Relaxed structures: MoPt4

Biaxial strain was applied to MoPt4 in the (001) plane. Positive strain is tensile. The atoms and the rest of the lattice relaxed, so that the only stress is the imposed one.

MoPt4 (I4/m), relaxed in BLYP (VASP):
{"group": "I4/m", "cell": {"a": 6.409, "c": 4.007}, "sites": [["Mo", "2a", 0, 0, 0], ["Pt", "8h", 0.1031, 0.7066, 0.5]]}

MoPt4 (I4/m), relaxed in mBEEF (VASP):
{"group": "I4/m", "cell": {"a": 6.154, "c": 3.857}, "sites": [["Mo", "2a", 0, 0, 0], ["Pt", "8h", 0.1025, 0.7047, 0.5]]}

MoPt4 (I4/m), -1% biaxial strain in the (001) plane, relaxed in r2SCAN (our DFT code):
{"group": "I4/m", "cell": {"a": 6.174, "c": 3.949}, "sites": [["Mo", "2a", 0, 0, 0], ["Pt", "8h", 0.1029, 0.7047, 0.5]]}

MoPt4 (I4/m), -1% biaxial strain in the (001) plane, relaxed in PBEsol (our DFT code):
{"group": "I4/m", "cell": {"a": 6.14, "c": 3.928}, "sites": [["Mo", "2a", 0, 0, 0], ["Pt", "8h", 0.1027, 0.7044, 0.5]]}

MoPt4 (I4/m), -1% biaxial strain in the (001) plane, relaxed in mBEEF (VASP):
{"group": "I4/m", "cell": {"a": 6.092, "c": 3.899}, "sites": [["Mo", "2a", 0, 0, 0], ["Pt", "8h", 0.1026, 0.7044, 0.5]]}

MoPt4 (I4/m), -1% biaxial strain in the (001) plane, relaxed in HSE06 (our DFT code):
{"group": "I4/m", "cell": {"a": 6.15, "c": 3.929}, "sites": [["Mo", "2a", 0, 0, 0], ["Pt", "8h", 0.1029, 0.7052, 0.5]]}

MoPt4 (I4/m), -0.5% biaxial strain in the (001) plane, relaxed in r2SCAN (our DFT code):
{"group": "I4/m", "cell": {"a": 6.205, "c": 3.927}, "sites": [["Mo", "2a", 0, 0, 0], ["Pt", "8h", 0.1027, 0.7049, 0.5]]}

MoPt4 (I4/m), -0.5% biaxial strain in the (001) plane, relaxed in PBEsol (our DFT code):
{"group": "I4/m", "cell": {"a": 6.171, "c": 3.906}, "sites": [["Mo", "2a", 0, 0, 0], ["Pt", "8h", 0.1026, 0.7046, 0.5]]}

MoPt4 (I4/m), -0.5% biaxial strain in the (001) plane, relaxed in mBEEF (VASP):
{"group": "I4/m", "cell": {"a": 6.123, "c": 3.878}, "sites": [["Mo", "2a", 0, 0, 0], ["Pt", "8h", 0.1026, 0.7045, 0.5]]}

MoPt4 (I4/m), -0.5% biaxial strain in the (001) plane, relaxed in HSE06 (our DFT code):
{"group": "I4/m", "cell": {"a": 6.182, "c": 3.907}, "sites": [["Mo", "2a", 0, 0, 0], ["Pt", "8h", 0.1027, 0.7054, 0.5]]}

MoPt4 (I4/m), +0.5% biaxial strain in the (001) plane, relaxed in r2SCAN (our DFT code):
{"group": "I4/m", "cell": {"a": 6.268, "c": 3.884}, "sites": [["Mo", "2a", 0, 0, 0], ["Pt", "8h", 0.1024, 0.7054, 0.5]]}

MoPt4 (I4/m), +0.5% biaxial strain in the (001) plane, relaxed in PBEsol (our DFT code):
{"group": "I4/m", "cell": {"a": 6.233, "c": 3.864}, "sites": [["Mo", "2a", 0, 0, 0], ["Pt", "8h", 0.1024, 0.7049, 0.5]]}

MoPt4 (I4/m), +0.5% biaxial strain in the (001) plane, relaxed in mBEEF (VASP):
{"group": "I4/m", "cell": {"a": 6.184, "c": 3.836}, "sites": [["Mo", "2a", 0, 0, 0], ["Pt", "8h", 0.1025, 0.7049, 0.5]]}

MoPt4 (I4/m), +0.5% biaxial strain in the (001) plane, relaxed in HSE06 (our DFT code):
{"group": "I4/m", "cell": {"a": 6.244, "c": 3.864}, "sites": [["Mo", "2a", 0, 0, 0], ["Pt", "8h", 0.1022, 0.706, 0.5]]}

MoPt4 (I4/m), +1% biaxial strain in the (001) plane, relaxed in r2SCAN (our DFT code):
{"group": "I4/m", "cell": {"a": 6.299, "c": 3.862}, "sites": [["Mo", "2a", 0, 0, 0], ["Pt", "8h", 0.1023, 0.7057, 0.5]]}

MoPt4 (I4/m), +1% biaxial strain in the (001) plane, relaxed in PBEsol (our DFT code):
{"group": "I4/m", "cell": {"a": 6.264, "c": 3.843}, "sites": [["Mo", "2a", 0, 0, 0], ["Pt", "8h", 0.1023, 0.7051, 0.5]]}

MoPt4 (I4/m), +1% biaxial strain in the (001) plane, relaxed in BLYP (VASP):
{"group": "I4/m", "cell": {"a": 6.473, "c": 3.963}, "sites": [["Mo", "2a", 0, 0, 0], ["Pt", "8h", 0.1027, 0.7073, 0.5]]}

MoPt4 (I4/m), +1% biaxial strain in the (001) plane, relaxed in mBEEF (VASP):
{"group": "I4/m", "cell": {"a": 6.215, "c": 3.816}, "sites": [["Mo", "2a", 0, 0, 0], ["Pt", "8h", 0.1024, 0.7051, 0.5]]}

MoPt4 (I4/m), +1% biaxial strain in the (001) plane, relaxed in HSE06 (our DFT code):
{"group": "I4/m", "cell": {"a": 6.275, "c": 3.842}, "sites": [["Mo", "2a", 0, 0, 0], ["Pt", "8h", 0.102, 0.7063, 0.5]]}

MoPt4 (I4/m), +1% biaxial strain in the (001) plane, other dimensions held, relaxed in r2SCAN (our DFT code):
{"group": "I4/m", "cell": {"a": 6.299, "c": 3.905}, "sites": [["Mo", "2a", 0, 0, 0], ["Pt", "8h", 0.1026, 0.7058, 0.5]]}

MoPt4 (I4/m), +1% biaxial strain in the (001) plane, other dimensions held, relaxed in PBEsol (our DFT code):
{"group": "I4/m", "cell": {"a": 6.264, "c": 3.885}, "sites": [["Mo", "2a", 0, 0, 0], ["Pt", "8h", 0.1025, 0.7053, 0.5]]}

MoPt4 (I4/m), +1% biaxial strain in the (001) plane, other dimensions held, relaxed in mBEEF (VASP):
{"group": "I4/m", "cell": {"a": 6.215, "c": 3.857}, "sites": [["Mo", "2a", 0, 0, 0], ["Pt", "8h", 0.1026, 0.7053, 0.5]]}

MoPt4 (I4/m), +1% biaxial strain in the (001) plane, other dimensions held, relaxed in HSE06 (our DFT code):
{"group": "I4/m", "cell": {"a": 6.275, "c": 3.886}, "sites": [["Mo", "2a", 0, 0, 0], ["Pt", "8h", 0.1024, 0.7064, 0.5]]}
